Relaxed structures from a DFT study of a vacancy of Mo beside an adatom of H in free-standing monolayer 2H-MoS2

They can include metastable forms and reference structures, such as a clean host or a free molecule. Learned potentials proposed many of the starting structures, and made any amorphous part.

A slab (HMo35S72, charge +1), relaxed in HSE06:
108
Lattice="18.902 0 0 -9.451 16.3696 0 0 0 19" pbc="T T F"
S 3.119 1.802 7.296
S 6.298 1.813 7.338
S -0.008 1.952 7.309
S 4.718 4.549 7.339
S 1.574 4.622 7.331
S -0.002 7.301 7.349
S -3.127 12.716 7.346
S -7.76 15.382 7.299
S -4.661 15.422 7.327
S 9.452 1.816 7.367
S 12.608 1.81 7.399
S 15.781 1.769 7.447
S 7.87 4.544 7.355
S 11.018 4.538 7.367
S 14.168 4.525 7.373
S -1.592 4.563 7.367
S -3.157 7.279 7.354
S 3.154 7.295 7.359
S 6.298 7.278 7.368
S 9.439 7.273 7.366
S 12.588 7.267 7.361
S -4.725 9.994 7.352
S -1.567 10.007 7.356
S 1.586 10.016 7.372
S 4.731 10.012 7.391
S 7.871 10.013 7.397
S 11.003 10.006 7.37
S -6.294 12.707 7.361
S 0.017 12.734 7.371
S 3.165 12.74 7.407
S 9.421 12.782 7.442
S -1.555 15.454 7.356
S 1.586 15.46 7.39
S 6.303 12.741 7.452
S 4.735 15.458 7.453
S 8.008 15.538 7.744
Mo 1.523 2.771 8.819
Mo -6.29 16.303 8.816
Mo 9.447 0 8.921
Mo 4.699 2.713 8.866
Mo 7.862 2.724 8.901
Mo 11.016 2.728 8.926
Mo 6.29 5.446 8.902
Mo -0.007 5.491 8.896
Mo 3.154 5.469 8.896
Mo 9.441 5.451 8.911
Mo 12.592 5.451 8.914
Mo 15.732 5.47 8.909
Mo -1.578 8.192 8.904
Mo 1.573 8.192 8.911
Mo 4.723 8.182 8.922
Mo 7.871 8.176 8.926
Mo 11.017 8.179 8.913
Mo 14.171 8.181 8.903
Mo -3.145 10.907 8.902
Mo 0.002 10.914 8.916
Mo 3.149 10.91 8.94
Mo 9.45 10.915 8.948
Mo 12.604 10.889 8.905
Mo -4.699 13.617 8.891
Mo -1.569 13.635 8.908
Mo 1.572 13.641 8.94
Mo -3.137 16.366 8.893
Mo 12.583 0.004 8.965
Mo 14.178 2.727 8.951
Mo -1.55 2.774 8.959
Mo 6.295 10.895 8.964
Mo -7.823 13.641 8.95
Mo 4.714 13.634 8.99
Mo 7.833 13.615 9.043
Mo 6.255 16.346 9.045
S 3.082 1.778 10.36
S 6.267 1.818 10.435
S -0.023 1.872 10.408
S 4.709 4.518 10.436
S 1.569 4.554 10.423
S -7.841 15.415 10.401
S -4.722 15.451 10.419
S 9.427 1.823 10.464
S 12.58 1.838 10.495
S 15.754 1.844 10.524
S 7.86 4.538 10.453
S -1.585 4.613 10.461
S 11.012 4.551 10.465
S 14.167 4.564 10.473
S -3.158 7.288 10.455
S -0.005 7.29 10.458
S 3.144 7.269 10.46
S 6.293 7.252 10.464
S 9.448 7.262 10.465
S 12.596 7.273 10.456
S -4.719 9.992 10.453
S -1.578 10.002 10.457
S 1.564 9.997 10.472
S 4.709 9.975 10.492
S 7.883 9.977 10.494
S 11.036 9.988 10.47
S -6.249 12.692 10.456
S -3.14 12.721 10.454
S -0.012 12.726 10.471
S 3.12 12.715 10.507
S 6.254 12.67 10.548
S 9.476 12.722 10.518
S 4.648 15.45 10.549
S -1.584 15.457 10.457
S 1.541 15.459 10.492
S 7.788 15.409 10.703
H 7.003 14.955 11.704

A slab (HMo35S72, net moment 1 μB), relaxed in HSE06:
108
Lattice="18.902 0 0 -9.451 16.3696 0 0 0 19" pbc="T T F"
S 3.098 1.786 7.785
S 6.291 1.811 7.798
S 9.453 1.815 7.816
S 12.613 1.807 7.836
S 0.001 1.997 7.752
S 4.719 4.54 7.796
S 7.872 4.542 7.807
S 11.023 4.538 7.813
S 14.174 4.526 7.815
S -1.588 4.592 7.803
S 1.581 4.634 7.782
S -3.155 7.291 7.798
S 0.002 7.316 7.793
S 3.16 7.302 7.805
S 6.302 7.276 7.817
S 9.444 7.272 7.816
S 12.593 7.27 7.809
S -4.722 10 7.805
S -1.566 10.016 7.804
S 1.588 10.023 7.816
S 4.735 10.016 7.835
S 7.874 10.012 7.845
S 11.009 10.007 7.828
S -6.293 12.713 7.829
S -3.129 12.721 7.804
S 0.017 12.737 7.818
S 3.166 12.74 7.85
S -7.797 15.408 7.826
S -4.672 15.424 7.798
S -1.556 15.455 7.81
S 1.588 15.46 7.835
S 15.797 1.776 7.87
S 6.313 12.745 7.893
S 9.439 12.771 7.895
S 4.735 15.449 7.884
S 8.025 15.555 8.209
Mo 4.696 2.709 9.331
Mo 1.518 2.802 9.291
Mo -3.164 5.481 9.349
Mo -0.002 5.51 9.34
Mo 3.159 5.481 9.345
Mo -1.574 8.201 9.349
Mo -6.288 16.28 9.317
Mo 9.452 -0.001 9.368
Mo 12.591 0.004 9.403
Mo 7.864 2.723 9.353
Mo 11.024 2.726 9.369
Mo 14.185 2.719 9.383
Mo -1.553 2.8 9.377
Mo 6.292 5.445 9.353
Mo 9.445 5.449 9.359
Mo 12.599 5.451 9.357
Mo -4.727 8.185 9.351
Mo 1.578 8.202 9.356
Mo 4.727 8.187 9.367
Mo 7.874 8.176 9.374
Mo 11.023 8.177 9.363
Mo -6.289 10.89 9.364
Mo -3.141 10.909 9.355
Mo 0.005 10.919 9.363
Mo 3.152 10.914 9.384
Mo 6.297 10.897 9.407
Mo 9.448 10.908 9.401
Mo -7.834 13.613 9.419
Mo -4.693 13.618 9.358
Mo -1.564 13.637 9.361
Mo 1.576 13.641 9.384
Mo 4.714 13.632 9.43
Mo -3.134 16.365 9.352
Mo 7.848 13.607 9.495
Mo 6.271 16.326 9.462
S 3.069 1.783 10.832
S 6.271 1.818 10.892
S 9.437 1.823 10.91
S 12.596 1.834 10.933
S 15.787 1.841 10.938
S -0.012 1.953 10.884
S 4.709 4.522 10.889
S 7.865 4.538 10.902
S 11.021 4.548 10.909
S -1.582 4.623 10.898
S 1.574 4.589 10.877
S 14.177 4.554 10.908
S -3.153 7.291 10.9
S -0.001 7.304 10.903
S 3.149 7.281 10.906
S 6.295 7.255 10.911
S 9.452 7.26 10.912
S 12.603 7.269 10.903
S -4.712 9.991 10.907
S -1.572 10.006 10.906
S 1.569 10.003 10.918
S 4.713 9.981 10.936
S 7.878 9.976 10.942
S 11.038 9.984 10.921
S -6.244 12.687 10.922
S -3.13 12.719 10.911
S -0.004 12.728 10.92
S -7.774 15.386 10.934
S -4.697 15.443 10.894
S -1.573 15.458 10.909
S 1.553 15.461 10.933
S 3.125 12.717 10.95
S 6.256 12.671 10.996
S 9.488 12.71 10.978
S 4.662 15.45 10.986
H 8.803 15.986 10.951
S 7.656 15.326 11.248

A slab (HMo35S72, net moment 3 μB), relaxed in HSE06:
108
Lattice="18.902 0 0 -9.451 16.3696 0 0 0 19" pbc="T T F"
S 3.168 1.828 7.339
S 0.054 1.886 7.341
S 1.591 4.599 7.338
S 0 7.293 7.35
S -4.705 15.453 7.344
S 6.316 1.822 7.355
S 9.464 1.817 7.37
S 12.62 1.803 7.39
S 15.803 1.756 7.425
S 7.886 4.549 7.362
S 11.035 4.538 7.368
S 14.186 4.518 7.368
S -1.563 4.551 7.356
S 4.737 4.56 7.354
S -3.153 7.275 7.354
S 3.155 7.291 7.359
S 6.306 7.281 7.37
S 9.452 7.276 7.368
S 12.6 7.268 7.361
S -4.734 10.006 7.358
S -1.579 10.008 7.356
S 1.573 10.01 7.367
S 4.719 10.003 7.382
S 7.869 10.01 7.391
S 11.012 10.011 7.375
S -6.312 12.743 7.365
S -3.151 12.731 7.357
S -0.001 12.733 7.368
S 3.142 12.727 7.395
S 6.283 12.722 7.428
S 9.423 12.767 7.428
S 4.703 15.436 7.427
S -7.889 15.498 7.415
S -1.568 15.459 7.361
S 1.573 15.455 7.385
S 7.944 15.506 7.715
Mo 3.19 0.009 8.888
Mo 6.308 0 8.903
Mo 9.445 -0.001 8.92
Mo 4.736 2.737 8.896
Mo 7.885 2.73 8.91
Mo 11.035 2.725 8.923
Mo 14.197 2.713 8.936
Mo -1.512 2.754 8.93
Mo 1.599 2.777 8.87
Mo 12.611 5.448 8.911
Mo -3.149 5.456 8.902
Mo 0.006 5.48 8.897
Mo 3.162 5.476 8.903
Mo 6.308 5.458 8.909
Mo 9.459 5.454 8.913
Mo -4.727 8.184 8.903
Mo -1.577 8.19 8.901
Mo 1.572 8.19 8.908
Mo 4.722 8.181 8.919
Mo 7.879 8.181 8.924
Mo 11.03 8.181 8.913
Mo -6.303 10.915 8.911
Mo -3.155 10.913 8.904
Mo -0.009 10.912 8.913
Mo 3.137 10.903 8.932
Mo 9.447 10.912 8.942
Mo -7.862 13.644 8.938
Mo -4.723 13.642 8.905
Mo -1.58 13.641 8.91
Mo 1.559 13.634 8.933
Mo 6.281 10.886 8.951
Mo 4.691 13.618 8.973
Mo 7.818 13.579 9.03
Mo 6.24 16.304 9.005
Mo 3.126 16.365 8.954
S 0.02 1.82 10.377
S 3.148 1.826 10.429
S 6.302 1.822 10.45
S 1.582 4.569 10.446
S -3.15 7.277 10.449
S -7.905 15.506 10.374
S 9.45 1.822 10.465
S 12.604 1.829 10.485
S 15.795 1.817 10.485
S 4.731 4.549 10.451
S 7.882 4.546 10.458
S 11.034 4.549 10.462
S 14.19 4.546 10.462
S -1.561 4.58 10.452
S -0.004 7.286 10.453
S 3.145 7.276 10.461
S 6.302 7.266 10.465
S 9.46 7.268 10.464
S 12.609 7.27 10.456
S -4.726 10.002 10.453
S -1.586 10.001 10.455
S 1.555 9.995 10.467
S 4.7 9.974 10.485
S 7.877 9.982 10.486
S 11.037 9.994 10.467
S -6.282 12.735 10.466
S -3.154 12.729 10.454
S -0.022 12.724 10.468
S 3.106 12.706 10.498
S 6.235 12.658 10.538
S 9.482 12.72 10.508
S 4.643 15.432 10.532
S -4.72 15.461 10.454
S -1.586 15.459 10.461
S 1.539 15.454 10.485
S 7.785 15.387 10.66
H 6.997 14.942 11.662

A slab (HMo35S72, net moment 1 μB), relaxed in HSE06:
108
Lattice="18.902 0 0 -9.451 16.3696 0 0 0 19" pbc="T T F"
S 3.094 1.786 7.327
S 6.289 1.809 7.348
S -0.004 1.976 7.315
S 4.713 4.54 7.349
S 1.574 4.632 7.338
S -7.768 15.387 7.335
S -4.662 15.417 7.339
S 9.45 1.813 7.373
S 12.607 1.807 7.399
S 15.786 1.779 7.438
S 7.867 4.54 7.362
S 11.018 4.536 7.372
S 14.168 4.524 7.377
S -1.592 4.577 7.368
S -3.157 7.284 7.357
S -0.002 7.31 7.353
S 3.155 7.299 7.363
S 6.296 7.275 7.374
S 9.439 7.27 7.373
S 12.59 7.267 7.366
S -4.723 9.994 7.358
S -1.566 10.01 7.36
S 1.586 10.019 7.375
S 4.731 10.014 7.393
S 7.868 10.01 7.401
S 11.004 10.004 7.38
S -6.291 12.705 7.374
S -3.125 12.714 7.354
S 0.018 12.734 7.374
S 3.165 12.739 7.407
S 9.436 12.769 7.443
S -1.554 15.452 7.363
S 1.587 15.459 7.394
S 4.736 15.456 7.447
S 6.31 12.742 7.45
S 8.034 15.556 7.77
Mo 1.508 2.795 8.839
Mo -6.285 16.274 8.846
Mo 4.691 2.707 8.878
Mo 7.859 2.721 8.908
Mo 11.018 2.725 8.929
Mo 14.175 2.721 8.949
Mo 6.287 5.443 8.908
Mo 9.44 5.448 8.916
Mo -0.006 5.503 8.901
Mo 3.153 5.475 8.902
Mo 12.593 5.45 8.917
Mo 15.734 5.477 8.911
Mo -1.578 8.197 8.907
Mo 1.574 8.198 8.914
Mo 4.723 8.184 8.926
Mo 7.87 8.174 8.93
Mo 11.018 8.175 8.918
Mo 14.172 8.182 8.907
Mo -3.142 10.905 8.908
Mo 0.003 10.915 8.92
Mo 3.149 10.912 8.942
Mo 12.611 10.886 8.914
Mo -4.692 13.614 8.903
Mo -1.565 13.633 8.914
Mo 1.575 13.639 8.942
Mo -3.136 16.362 8.901
Mo -0.002 16.367 8.925
Mo 12.586 0.003 8.964
Mo -1.564 2.79 8.952
Mo 6.295 10.895 8.965
Mo 9.445 10.907 8.954
Mo -7.831 13.612 8.96
Mo 4.712 13.632 8.988
Mo 7.847 13.614 9.044
Mo 6.267 16.339 9.032
S 3.064 1.771 10.373
S 6.263 1.814 10.442
S -0.019 1.923 10.427
S 4.704 4.515 10.442
S 1.569 4.576 10.434
S -7.799 15.397 10.439
S -4.706 15.44 10.437
S 9.428 1.82 10.467
S 12.584 1.833 10.496
S 15.769 1.851 10.513
S 7.859 4.535 10.457
S 11.014 4.548 10.468
S -1.585 4.62 10.462
S 14.169 4.558 10.471
S -3.156 7.289 10.458
S -0.004 7.299 10.462
S 3.145 7.275 10.464
S 6.291 7.251 10.468
S 9.448 7.259 10.469
S 12.598 7.27 10.46
S -4.715 9.99 10.46
S -1.576 10.004 10.462
S 1.566 10.001 10.476
S 4.71 9.979 10.494
S 7.877 9.975 10.498
S 11.035 9.984 10.474
S -6.245 12.687 10.467
S -3.134 12.717 10.462
S -0.007 12.726 10.475
S 3.124 12.715 10.508
S 6.26 12.677 10.547
S 9.491 12.712 10.525
S 4.661 15.45 10.545
S -1.579 15.455 10.463
S 1.548 15.458 10.493
S 7.816 15.421 10.685
H 7.028 14.969 11.685

A slab (HMo35S72, charge +2, net moment 1 μB), relaxed in HSE06:
108
Lattice="18.902 0 0 -9.451 16.3696 0 0 0 19" pbc="T T F"
S 3.162 1.824 7.297
S 6.32 1.825 7.329
S 0.033 1.889 7.332
S -1.575 4.548 7.338
S 1.588 4.609 7.313
S 4.74 4.56 7.33
S 7.885 4.552 7.344
S -3.154 7.275 7.333
S 0.003 7.291 7.332
S 3.162 7.292 7.344
S 12.594 7.27 7.34
S -4.727 9.999 7.333
S -1.568 10.007 7.336
S -6.297 12.727 7.333
S -3.134 12.725 7.33
S -7.794 15.445 7.325
S -4.665 15.44 7.309
S -1.554 15.461 7.342
S 9.463 1.821 7.353
S 12.611 1.812 7.381
S 15.779 1.766 7.426
S 11.027 4.542 7.351
S 14.173 4.525 7.353
S 6.309 7.283 7.354
S 9.447 7.277 7.351
S 1.585 10.012 7.354
S 4.731 10.009 7.375
S 7.875 10.014 7.381
S 11.006 10.009 7.352
S 0.013 12.735 7.353
S 3.16 12.736 7.39
S 6.294 12.733 7.432
S 9.418 12.779 7.421
S 1.584 15.461 7.375
S 4.724 15.453 7.433
S 7.97 15.515 7.71
Mo 1.572 2.779 8.83
Mo -6.254 16.343 8.83
Mo 6.315 0.006 8.88
Mo 9.45 0.004 8.907
Mo 12.582 0.005 8.949
Mo 4.728 2.729 8.866
Mo 7.88 2.732 8.892
Mo 11.026 2.732 8.912
Mo 14.183 2.727 8.932
Mo -1.547 2.765 8.932
Mo 0.002 5.474 8.88
Mo 3.164 5.465 8.883
Mo 6.306 5.457 8.893
Mo 9.454 5.458 8.898
Mo 12.602 5.455 8.896
Mo 15.745 5.458 8.886
Mo -1.576 8.187 8.883
Mo 1.577 8.187 8.893
Mo 4.729 8.18 8.908
Mo 7.88 8.182 8.912
Mo 11.026 8.184 8.896
Mo 14.174 8.183 8.882
Mo -3.148 10.91 8.882
Mo -0.001 10.912 8.898
Mo 3.147 10.907 8.924
Mo 6.296 10.893 8.949
Mo 9.453 10.918 8.93
Mo 12.6 10.905 8.885
Mo -7.829 13.644 8.924
Mo -4.709 13.634 8.877
Mo -1.572 13.641 8.892
Mo 1.569 13.64 8.924
Mo 4.709 13.631 8.974
Mo 7.821 13.604 9.026
Mo 6.241 16.34 9.028
S 0.003 1.812 10.345
S -7.887 15.474 10.328
S 3.129 1.805 10.381
S 6.294 1.825 10.43
S 4.729 4.537 10.432
S 7.878 4.547 10.444
S -1.571 4.594 10.445
S 1.577 4.556 10.423
S -3.152 7.281 10.432
S -0.003 7.283 10.437
S 3.148 7.269 10.445
S 12.605 7.277 10.44
S -4.722 9.999 10.432
S -1.582 10 10.437
S -6.259 12.714 10.443
S -3.146 12.725 10.435
S -4.714 15.455 10.421
S -1.582 15.461 10.443
S 9.442 1.827 10.454
S 12.588 1.84 10.481
S 15.76 1.841 10.504
S 11.026 4.556 10.452
S 14.177 4.565 10.454
S 6.304 7.262 10.455
S 9.46 7.269 10.452
S 1.561 9.993 10.455
S 4.709 9.974 10.478
S 7.889 9.981 10.481
S 11.042 9.994 10.453
S -0.016 12.725 10.455
S 3.115 12.711 10.492
S 6.248 12.664 10.535
S 9.477 12.728 10.5
S 4.641 15.446 10.536
S 1.541 15.459 10.477
S 7.771 15.398 10.689
H 6.999 14.951 11.703

A slab (HMo35S72, charge -1), relaxed in r2SCAN+rVV10:
108
Lattice="19.0338 0 0 -9.5169 16.4837 0 0 0 19" pbc="T T F"
S 7.75 15.456 7.75
S 9.521 1.832 7.834
S 12.708 1.831 7.821
S 15.923 1.799 7.828
S -1.57 4.61 7.831
S 4.763 4.57 7.85
S 7.938 4.576 7.834
S 11.114 4.578 7.826
S 14.294 4.57 7.821
S -3.17 7.336 7.827
S 0.001 7.334 7.828
S 3.168 7.321 7.827
S 6.351 7.324 7.828
S 9.527 7.33 7.828
S 12.695 7.328 7.83
S -4.758 10.081 7.843
S -1.595 10.079 7.831
S 1.569 10.067 7.822
S 4.739 10.053 7.815
S 7.948 10.085 7.826
S 11.108 10.093 7.843
S -0.022 12.819 7.83
S 3.13 12.799 7.808
S 6.29 12.773 7.81
S 4.689 15.537 7.809
S -1.601 15.57 7.846
S 1.56 15.562 7.821
S 0.015 1.844 7.899
S 3.166 1.813 7.896
S 6.344 1.828 7.861
S 1.6 4.574 7.86
S -6.323 12.83 7.876
S -3.181 12.831 7.857
S 9.529 12.893 7.867
S -4.788 15.586 7.907
S -8.085 15.64 8.202
Mo 6.312 16.414 9.334
Mo 6.36 0.002 9.426
Mo 11.12 2.746 9.38
Mo 14.311 2.734 9.37
Mo -1.497 2.781 9.39
Mo 1.615 2.759 9.446
Mo 4.771 2.753 9.426
Mo 7.944 2.751 9.398
Mo -3.17 5.506 9.381
Mo 0.005 5.521 9.396
Mo 3.182 5.513 9.399
Mo 6.357 5.499 9.39
Mo 9.529 5.496 9.383
Mo 12.703 5.488 9.379
Mo -4.754 8.242 9.388
Mo -1.584 8.25 9.386
Mo 1.583 8.246 9.384
Mo 4.754 8.237 9.379
Mo 7.938 8.248 9.38
Mo 11.108 8.247 9.388
Mo -6.339 10.98 9.414
Mo -3.169 10.99 9.401
Mo -0.008 10.988 9.386
Mo 3.153 10.978 9.374
Mo 6.323 10.96 9.37
Mo 9.521 11.012 9.393
Mo -7.852 13.748 9.45
Mo -4.743 13.732 9.44
Mo -1.587 13.737 9.403
Mo 1.568 13.727 9.379
Mo 4.707 13.701 9.363
Mo 7.833 13.728 9.374
Mo -0.003 16.482 9.39
Mo 3.145 16.476 9.373
Mo 3.202 0.042 9.513
S 9.539 1.835 10.943
S 12.717 1.828 10.927
S 15.918 1.771 10.895
S -1.584 4.613 10.945
S 7.947 4.588 10.945
S 11.118 4.576 10.935
S 14.294 4.56 10.932
S -3.169 7.329 10.941
S 0.001 7.344 10.948
S 3.173 7.34 10.947
S 6.352 7.335 10.936
S 9.522 7.328 10.937
S 12.695 7.318 10.938
S -1.583 10.071 10.949
S 1.579 10.072 10.94
S 4.742 10.061 10.932
S 7.931 10.082 10.933
S 0 12.814 10.947
S 3.144 12.803 10.935
S 6.28 12.774 10.922
S 9.483 12.875 10.932
S 4.721 15.541 10.909
S 7.806 15.466 10.923
S 1.579 15.56 10.939
H -8.917 16.044 10.919
S 6.373 1.844 10.97
S 0 1.91 10.971
S 3.199 1.88 11.021
S 1.597 4.622 10.964
S 4.775 4.602 10.958
S -4.748 10.057 10.956
S 11.092 10.074 10.953
S -6.302 12.777 11.001
S -3.149 12.809 10.973
S -4.701 15.567 11.011
S -1.565 15.566 10.964
S -7.732 15.469 11.25

A slab (HMo35S72, charge -1, net moment 2 μB), relaxed in r2SCAN+rVV10:
108
Lattice="19.0338 0 0 -9.5169 16.4837 0 0 0 19" pbc="T T F"
S 6.338 1.825 7.836
S 9.521 1.828 7.816
S 12.71 1.823 7.804
S 15.93 1.793 7.811
S 0.021 1.934 7.824
S -1.579 4.631 7.808
S 1.602 4.618 7.819
S 4.761 4.57 7.823
S 7.937 4.572 7.817
S 11.114 4.572 7.811
S 14.293 4.564 7.806
S -3.175 7.342 7.811
S 3.173 7.339 7.809
S 6.35 7.321 7.815
S 9.525 7.322 7.817
S 12.694 7.322 7.817
S -0.001 7.353 7.806
S -4.764 10.082 7.828
S -1.597 10.085 7.817
S 1.573 10.079 7.809
S 4.746 10.063 7.807
S 7.938 10.073 7.821
S 11.106 10.079 7.835
S -3.187 12.827 7.84
S -0.018 12.821 7.815
S 3.146 12.805 7.803
S 6.315 12.782 7.813
S 4.714 15.534 7.803
S 7.844 15.491 7.807
S -1.598 15.567 7.827
S 1.569 15.56 7.808
S 3.151 1.804 7.868
S -6.352 12.833 7.866
S 9.531 12.85 7.863
S -4.775 15.567 7.867
S -8.044 15.633 8.096
Mo -1.512 2.792 9.346
Mo 6.342 16.394 9.34
Mo 6.354 -0.001 9.4
Mo 4.759 2.75 9.394
Mo 7.939 2.744 9.377
Mo 11.121 2.739 9.364
Mo 14.312 2.724 9.353
Mo 1.585 2.808 9.397
Mo -3.174 5.512 9.364
Mo 0.007 5.538 9.368
Mo 3.186 5.524 9.373
Mo 6.351 5.492 9.372
Mo 9.527 5.487 9.368
Mo 12.704 5.481 9.365
Mo -4.757 8.243 9.374
Mo 4.756 8.242 9.367
Mo 7.935 8.236 9.371
Mo 11.109 8.234 9.377
Mo -1.587 8.256 9.37
Mo 1.583 8.256 9.367
Mo -6.34 10.979 9.4
Mo -3.174 10.989 9.385
Mo -0.009 10.993 9.371
Mo 3.158 10.982 9.365
Mo 6.325 10.96 9.37
Mo 9.514 10.986 9.391
Mo -4.754 13.733 9.416
Mo -1.589 13.736 9.385
Mo 1.572 13.728 9.367
Mo 4.723 13.706 9.362
Mo 7.876 13.706 9.386
Mo -0.001 16.48 9.372
Mo 3.155 16.474 9.36
Mo -7.91 13.713 9.45
Mo -6.314 16.476 9.453
S 6.357 1.841 10.944
S 9.534 1.831 10.925
S 12.72 1.824 10.913
S 15.936 1.785 10.876
S 0.022 1.95 10.939
S -1.582 4.615 10.913
S 1.599 4.645 10.935
S 4.765 4.592 10.934
S 7.941 4.578 10.927
S 11.118 4.568 10.92
S 14.295 4.553 10.914
S -3.17 7.332 10.926
S 3.173 7.346 10.928
S 6.347 7.324 10.923
S 9.521 7.316 10.926
S 12.697 7.309 10.926
S 0 7.352 10.929
S -4.751 10.058 10.943
S -1.585 10.075 10.934
S 1.578 10.078 10.926
S 4.741 10.062 10.927
S 7.922 10.061 10.932
S 11.099 10.057 10.943
S -0.002 12.818 10.932
S 3.149 12.807 10.926
S 6.294 12.778 10.929
S 4.728 15.543 10.908
S 7.844 15.494 10.922
S -1.57 15.566 10.942
S 1.582 15.561 10.923
H -8.909 16.131 10.851
S 3.165 1.854 10.959
S -6.317 12.782 10.981
S -3.158 12.811 10.952
S 9.491 12.817 10.954
S -4.71 15.561 10.982
S -7.77 15.474 11.197

A slab (HMo35S72, charge -1), relaxed in r2SCAN+rVV10:
108
Lattice="19.0338 0 0 -9.5169 16.4837 0 0 0 19" pbc="T T F"
S 6.365 1.825 7.399
S 9.535 1.821 7.401
S 12.717 1.81 7.411
S 15.926 1.764 7.428
S 3.197 1.876 7.367
S 0.04 1.982 7.359
S -1.578 4.63 7.381
S 1.612 4.646 7.379
S 4.776 4.597 7.39
S 7.946 4.57 7.396
S 11.121 4.56 7.4
S 14.297 4.551 7.395
S -3.173 7.339 7.392
S 6.348 7.322 7.402
S 9.524 7.311 7.404
S 12.698 7.309 7.4
S -0.001 7.361 7.385
S 3.173 7.352 7.389
S 7.918 10.047 7.423
S -4.763 10.073 7.399
S -1.598 10.089 7.397
S 1.574 10.085 7.402
S 4.742 10.062 7.407
S 11.104 10.056 7.422
S -6.375 12.821 7.405
S -3.198 12.831 7.413
S -0.014 12.823 7.404
S 3.155 12.806 7.419
S 6.321 12.775 7.443
S 9.472 12.776 7.431
S 4.724 15.526 7.431
S -4.764 15.573 7.387
S -1.584 15.562 7.397
S 1.58 15.555 7.411
S 7.91 15.519 7.632
S -8.286 15.778 7.976
Mo 3.266 0.095 8.949
Mo -1.495 2.803 8.929
Mo 1.644 2.816 8.928
Mo 4.777 2.766 8.944
Mo -3.17 5.509 8.946
Mo 0.01 5.541 8.939
Mo 3.189 5.535 8.945
Mo -1.588 8.258 8.95
Mo 7.949 2.741 8.952
Mo 11.123 2.732 8.958
Mo 14.313 2.725 8.957
Mo 6.358 5.491 8.951
Mo 9.532 5.478 8.954
Mo 12.71 5.473 8.952
Mo -4.755 8.241 8.954
Mo 4.751 8.237 8.959
Mo 7.933 8.216 8.965
Mo 11.113 8.216 8.961
Mo 1.582 8.257 8.953
Mo 6.312 10.94 8.985
Mo 9.505 10.946 8.986
Mo -6.332 10.98 8.968
Mo -3.184 10.99 8.958
Mo -0.015 10.995 8.959
Mo 3.154 10.976 8.97
Mo 7.895 13.603 9.042
Mo 11.059 13.602 8.993
Mo -1.596 13.74 8.959
Mo 1.567 13.726 8.97
Mo 4.724 13.698 8.994
Mo -4.793 13.753 8.963
Mo 6.289 16.397 8.993
Mo -3.163 16.47 8.954
Mo -0.004 16.475 8.96
Mo 3.153 16.468 8.978
S -8.241 15.747 10.017
S 0.03 1.92 10.441
S 6.358 1.831 10.499
S 9.529 1.826 10.512
S 12.714 1.83 10.518
S 15.937 1.805 10.486
S 3.193 1.883 10.516
S -1.572 4.62 10.495
S 1.606 4.632 10.495
S 4.77 4.592 10.502
S 7.943 4.569 10.507
S 11.122 4.564 10.508
S 14.302 4.559 10.506
S -3.168 7.332 10.506
S -0.003 7.349 10.509
S 3.166 7.339 10.515
S 6.342 7.308 10.513
S 9.528 7.3 10.515
S 12.705 7.303 10.51
S 4.726 10.039 10.534
S 7.917 10.023 10.534
S 11.12 10.036 10.52
S -4.754 10.064 10.52
S -1.598 10.08 10.513
S 1.564 10.072 10.519
S -6.349 12.81 10.544
S -3.194 12.829 10.506
S -0.023 12.817 10.521
S 3.133 12.795 10.538
S -4.765 15.585 10.528
S -1.59 15.565 10.518
S 1.561 15.558 10.527
S 6.28 12.73 10.566
S 9.507 12.735 10.584
S 4.693 15.534 10.55
S 7.852 15.469 10.641
H 7.055 15.025 11.641
